Relaxed structures from a DFT study of La in place of Hf at the 180° domain wall on (010) in polar orthorhombic (Pca21) Hf0.5Zr0.5O2

They can include metastable forms and reference structures, such as a clean host or a free molecule. Learned potentials proposed many of the starting structures, and made any amorphous part.

The defect with the wall at one place (Hf35LaO144Zr36, charge -1), relaxed in r2SCAN+rVV10:
216
Lattice="5.1317 5.1459 0 -5.1317 5.1459 0 -0.1267 0.0529 44.6386" pbc="T T T"
O -1.342 3.991 -0.001
O 3.79 3.991 -0.002
O -3.93 6.205 0.007
O 1.202 6.205 0.007
Hf -0.025 2.512 1.173
Zr -2.554 5.231 1.194
Zr 2.578 5.231 1.194
Hf -0.025 7.658 1.173
O 1.739 1.911 2.164
O -0.823 5.937 2.202
O 4.308 5.937 2.202
O 1.739 7.057 2.164
O -0.958 3.404 2.723
O -0.958 8.55 2.724
O -3.525 4.446 2.77
O 1.607 4.446 2.77
Zr -2.687 2.748 3.806
Zr 2.445 2.748 3.806
Hf -0.122 5.023 3.823
Hf -0.122 10.169 3.823
O 1.175 1.226 4.752
O -1.375 1.405 4.756
O 1.174 6.372 4.753
O -1.375 6.551 4.757
O 1.171 3.814 5.154
O -1.376 3.961 5.152
O 3.756 3.961 5.152
O 1.172 8.96 5.154
Hf -0.105 2.438 6.106
Zr -2.67 5.332 6.113
Zr 2.462 5.332 6.114
Hf -0.104 7.584 6.106
O 1.762 1.956 7.042
O 1.764 7.102 7.042
O -0.792 5.858 7.068
O 4.341 5.858 7.067
O -0.813 3.292 7.773
O -3.39 4.523 7.799
O 1.741 4.523 7.798
O -0.811 8.437 7.774
Zr -2.693 2.765 8.76
Zr 2.439 2.762 8.76
Hf -0.127 5.005 8.767
Hf -0.126 10.152 8.767
O 1.156 1.249 9.667
O 1.156 6.397 9.665
O -1.396 6.522 9.669
O 3.737 6.524 9.666
O 1.146 3.825 10.102
O -1.404 3.948 10.1
O 3.727 3.948 10.098
O 1.147 8.973 10.109
Hf -0.128 2.429 11.035
Zr 2.439 5.338 11.044
Hf -0.13 7.577 11.037
Zr -2.693 5.335 11.053
O 1.742 1.956 11.969
O -0.804 5.851 11.986
O 4.324 5.851 11.987
O 1.744 7.103 11.969
O -0.828 3.287 12.697
O -3.385 4.53 12.746
O 1.719 4.525 12.72
O -0.825 8.436 12.696
Zr -2.705 2.75 13.7
Zr 2.425 2.772 13.693
Hf -0.139 4.994 13.691
Hf -0.141 10.154 13.704
O 1.134 1.26 14.634
O 1.141 6.39 14.62
O -1.415 6.514 14.586
O 3.732 6.514 14.606
O 1.122 3.798 15.019
O -1.41 3.937 15.024
O 3.69 3.991 14.998
O 1.113 8.935 15.032
Hf -0.149 2.453 15.997
Zr -2.69 5.32 15.971
Zr 2.37 5.345 16.005
Hf -0.185 7.555 15.99
O -1.01 5.904 16.999
O 1.475 1.692 17.128
O 3.808 6.261 17.111
O 1.346 6.877 17.171
O -3.145 4.226 17.525
O -1.001 8.5 17.484
O 1.753 4.371 17.601
O -0.644 3.374 17.674
Zr -2.443 2.613 18.585
Hf 0.056 5.131 18.597
La -5.033 5.151 18.572
Zr 2.566 2.712 18.68
O -1.089 6.628 19.664
O 1.418 6.273 19.753
O 1.218 3.754 19.889
O -1.258 4.118 19.887
O -1.219 1.533 19.96
O 3.755 3.974 19.997
O -3.626 6.44 19.959
O 1.37 8.76 19.959
Hf -0.017 7.718 21.029
Hf 0.049 2.637 21.103
Zr -2.531 5.126 21.081
Zr 2.559 5.229 21.075
O 1.333 4.145 22.349
O -1.326 6.242 22.327
O 1.206 6.691 22.349
O -1.224 3.632 22.361
O -3.771 4.166 22.39
O -1.149 8.755 22.422
O 1.16 1.564 22.475
O 3.743 6.202 22.473
Zr -2.576 2.581 23.565
Hf -5.121 5.175 23.57
Hf -0.006 5.185 23.55
Zr -2.551 7.76 23.561
O 1.22 3.684 24.741
O -1.332 4.118 24.75
O 3.795 4.132 24.788
O 1.216 8.815 24.768
O 1.074 6.299 24.918
O -1.467 6.63 24.926
O -1.499 1.512 25.003
O -4.068 6.291 25.002
Hf -0.127 2.722 25.981
Zr -2.709 5.063 25.994
Zr 2.415 5.085 25.997
Hf -0.144 7.869 25.984
O -1.918 3.3 27.007
O 0.626 4.441 27.018
O -1.935 8.433 26.995
O 0.633 9.573 27.038
O 0.669 7.003 27.622
O 0.643 1.873 27.654
O -1.897 5.871 27.662
O 3.223 5.855 27.686
Hf -0.101 0.185 28.638
Hf -0.101 5.33 28.632
Zr -2.672 7.601 28.623
Zr 2.466 7.601 28.62
O 1.167 3.816 29.603
O -1.381 3.968 29.602
O 3.749 3.964 29.601
O 1.168 8.956 29.608
O -1.402 1.39 30.021
O -3.983 6.39 30.018
O 1.144 6.391 30.01
O -1.402 6.534 30.011
Hf -0.115 2.768 30.919
Zr -2.682 5.016 30.924
Zr 2.449 5.019 30.921
Hf -0.117 7.912 30.918
O -1.986 3.252 31.896
O 0.567 4.487 31.92
O -1.989 8.398 31.893
O 0.565 9.631 31.921
O 0.549 1.922 32.633
O 0.551 7.067 32.631
O -2.003 5.817 32.656
O 3.126 5.815 32.658
Hf -0.13 0.197 33.58
Hf -0.13 5.343 33.581
Zr -2.696 7.585 33.57
Zr 2.436 7.584 33.571
O 1.146 3.827 34.522
O -1.403 3.95 34.52
O 3.728 3.949 34.519
O 1.146 8.973 34.522
O -1.415 1.38 34.958
O -3.997 6.397 34.955
O 1.134 6.397 34.955
O -1.415 6.526 34.957
Hf -0.132 2.769 35.852
Zr -2.698 5.012 35.858
Zr 2.434 5.012 35.858
Hf -0.132 7.915 35.852
O -1.999 3.253 36.826
O -1.999 8.399 36.825
O 0.555 4.482 36.851
O 0.555 9.628 36.851
O 0.53 1.917 37.555
O -2.024 5.819 37.58
O 3.107 5.819 37.58
O 0.53 7.063 37.555
Hf -0.158 0.191 38.512
Hf -0.158 5.337 38.512
Zr -2.725 7.589 38.504
Zr 2.407 7.589 38.504
O 1.115 3.813 39.473
O -1.433 3.962 39.47
O 3.699 3.962 39.47
O 1.115 8.959 39.473
O -1.438 1.405 39.87
O -4.02 6.368 39.865
O 1.111 6.368 39.865
O -1.438 6.551 39.87
Hf -0.14 2.751 40.796
Zr -2.707 5.028 40.813
Zr 2.425 5.028 40.813
Hf -0.14 7.897 40.796
O -1.857 3.337 41.861
O 0.708 4.362 41.908
O -1.857 8.483 41.861
O 0.708 9.508 41.908
O 0.56 1.832 42.416
O 0.56 6.978 42.416
O -2.003 5.869 42.455
O 3.129 5.869 42.455
Zr 2.284 2.548 43.422
Hf -0.244 5.261 43.445
Hf 4.888 5.261 43.445
Zr 2.284 7.694 43.422
O -1.475 1.572 44.613
O 1.078 3.786 44.629
O -1.475 6.717 44.613
O 1.078 8.931 44.629

The defect with the wall at one place (Hf35LaO144Zr36, charge -1), relaxed in r2SCAN+rVV10:
216
Lattice="5.1317 5.1459 0 -5.1317 5.1459 0 -0.1267 0.0529 44.6386" pbc="T T T"
O -1.332 3.997 0
O 3.8 3.997 0
O -3.925 6.208 0.004
O 1.207 6.208 0.004
Hf -0.021 2.517 1.169
Zr -2.549 5.236 1.19
Zr 2.583 5.236 1.19
Hf -0.021 7.662 1.169
O 1.745 1.917 2.16
O -0.818 5.942 2.198
O 4.313 5.942 2.198
O 1.744 7.062 2.161
O -0.954 3.407 2.723
O -0.954 8.553 2.723
O -3.521 4.454 2.769
O 1.611 4.454 2.769
Zr -2.688 2.755 3.802
Zr 2.444 2.755 3.802
Hf -0.122 5.029 3.819
Hf -0.123 10.174 3.819
O 1.171 1.235 4.748
O 1.171 6.38 4.749
O -1.379 1.41 4.752
O -1.379 6.556 4.752
O -1.379 3.968 5.149
O 3.753 3.967 5.15
O 1.169 3.821 5.152
O 1.169 8.967 5.152
Hf -0.11 2.446 6.1
Zr -2.675 5.34 6.107
Zr 2.458 5.34 6.108
Hf -0.109 7.591 6.101
O 1.759 1.965 7.035
O 1.759 7.11 7.037
O -0.797 5.866 7.062
O 4.338 5.864 7.06
O -0.82 3.298 7.769
O -3.399 4.534 7.795
O 1.735 4.534 7.795
O -0.817 8.442 7.772
Zr -2.707 2.776 8.754
Zr 2.427 2.772 8.754
Hf -0.14 5.013 8.761
Hf -0.139 10.16 8.761
O 1.142 1.262 9.654
O 1.139 6.409 9.656
O -1.41 6.529 9.664
O 3.721 6.531 9.653
O 1.133 3.838 10.098
O -1.419 3.958 10.095
O 3.713 3.952 10.097
O 1.132 8.987 10.105
Hf -0.144 2.437 11.025
Zr -2.711 5.348 11.042
Zr 2.427 5.35 11.035
Hf -0.143 7.587 11.028
O 1.74 1.977 11.949
O 1.748 7.124 11.942
O 4.34 5.842 11.953
O -0.817 5.864 11.982
O -0.844 3.299 12.687
O 1.708 4.542 12.72
O -0.82 8.435 12.709
O -3.405 4.558 12.75
Zr -2.75 2.783 13.685
Zr 2.401 2.782 13.683
Hf -0.169 4.998 13.682
Hf -0.176 10.169 13.702
O 3.671 6.523 14.492
O 1.106 1.284 14.611
O 1.091 6.43 14.557
O -1.456 6.511 14.585
O 1.103 3.825 15.019
O -1.44 3.918 15.027
O 3.666 3.962 15.006
O 1.099 9.01 15.083
Hf -0.18 2.43 15.942
Zr -2.68 5.344 15.972
Zr 2.329 5.367 15.96
Hf -0.182 7.57 15.952
O 4.051 5.971 16.806
O -0.762 5.778 16.859
O 1.564 1.791 17.046
O 1.613 7.1 16.962
O -0.981 8.33 17.565
O -0.68 3.186 17.735
O -3.018 4.455 17.701
O 1.745 4.487 17.671
La -0.013 10.255 18.545
Hf -0.103 5.004 18.625
Zr -2.595 2.696 18.65
Zr 2.446 2.756 18.681
O 1.213 6.341 19.634
O -1.302 6.512 19.597
O -1.381 1.476 19.834
O -3.799 6.475 19.862
O 1.144 3.818 19.997
O -1.333 4.011 19.997
O 3.686 3.898 20.074
O 1.283 8.834 20.059
Hf -0.114 7.602 20.942
Zr -2.616 5.257 21.023
Zr 2.452 5.308 20.992
Hf -0.073 2.502 21.053
O -1.157 6.146 22.198
O 1.377 6.82 22.19
O 1.341 1.656 22.328
O 3.939 6.129 22.272
O -0.905 3.542 22.532
O 1.667 4.287 22.533
O -0.821 8.641 22.543
O -3.417 4.317 22.589
Zr -2.494 2.614 23.548
Zr -2.453 7.798 23.549
Hf 0.073 5.146 23.565
Hf -5.041 5.157 23.557
O -1.195 1.538 24.81
O -3.78 6.24 24.842
O 1.374 6.239 24.761
O -1.177 6.667 24.774
O 1.371 3.634 24.855
O -1.17 4.142 24.876
O 3.947 4.143 24.865
O 1.373 8.762 24.879
Hf 0.052 2.607 26.017
Zr -2.535 5.148 26.026
Zr 2.6 5.169 26.017
Hf 0.029 7.757 26.019
O -1.247 3.603 27.291
O -3.834 4.145 27.293
O 1.299 4.147 27.277
O -1.323 6.215 27.335
O 1.232 6.688 27.313
O -1.251 8.756 27.284
O 1.22 1.548 27.359
O 3.8 6.205 27.355
Zr -2.557 2.575 28.505
Hf -5.117 5.185 28.51
Hf 0.01 5.174 28.495
Zr -2.553 7.727 28.51
O 1.237 3.673 29.683
O -1.314 4.109 29.69
O 3.816 4.11 29.691
O 1.239 8.817 29.69
O -1.463 1.485 29.906
O -4.042 6.292 29.897
O 1.092 6.292 29.869
O -1.461 6.628 29.898
Hf -0.116 2.719 30.919
Zr -2.69 5.061 30.931
Zr 2.438 5.066 30.928
Hf -0.118 7.864 30.918
O -1.907 3.289 31.93
O -1.91 8.435 31.927
O 0.645 4.434 31.952
O 0.645 9.577 31.957
O 0.672 1.861 32.569
O -1.885 5.862 32.601
O 3.246 5.859 32.602
O 0.679 7.002 32.559
Hf -0.085 0.18 33.569
Hf -0.085 5.326 33.568
Zr -2.653 7.598 33.556
Zr 2.48 7.597 33.557
O 1.179 3.809 34.532
O -1.369 3.965 34.529
O 3.762 3.965 34.529
O 1.18 8.953 34.533
O -1.386 1.388 34.941
O -3.968 6.386 34.939
O 1.162 6.386 34.937
O -1.385 6.534 34.94
Hf -0.102 2.763 35.852
Zr -2.668 5.016 35.858
Zr 2.463 5.016 35.858
Hf -0.102 7.909 35.852
O -1.96 3.256 36.832
O -1.961 8.402 36.831
O 0.594 4.476 36.857
O 0.594 9.622 36.857
O 0.568 1.91 37.549
O 0.569 7.056 37.549
O -1.986 5.824 37.574
O 3.145 5.824 37.574
Hf -0.13 0.188 38.51
Hf -0.13 5.334 38.51
Zr -2.698 7.591 38.502
Zr 2.434 7.591 38.502
O 1.14 3.811 39.476
O -1.408 3.966 39.473
O 3.723 3.966 39.473
O 1.14 8.956 39.476
O -1.415 1.408 39.868
O -3.997 6.366 39.863
O 1.134 6.366 39.863
O -1.415 6.554 39.867
Hf -0.118 2.751 40.795
Zr -2.684 5.029 40.812
Zr 2.448 5.029 40.812
Hf -0.118 7.897 40.795
O -1.824 3.347 41.869
O -4.39 4.353 41.918
O 0.742 4.353 41.918
O -1.824 8.493 41.869
O 0.581 1.824 42.41
O -1.983 5.879 42.45
O 3.149 5.878 42.45
O 0.581 6.97 42.41
Zr 2.293 2.554 43.416
Hf -0.232 5.259 43.441
Hf 4.899 5.259 43.441
Zr 2.293 7.7 43.416
O -1.469 1.576 44.61
O 1.089 3.787 44.63
O -1.469 6.722 44.61
O 1.089 8.933 44.63
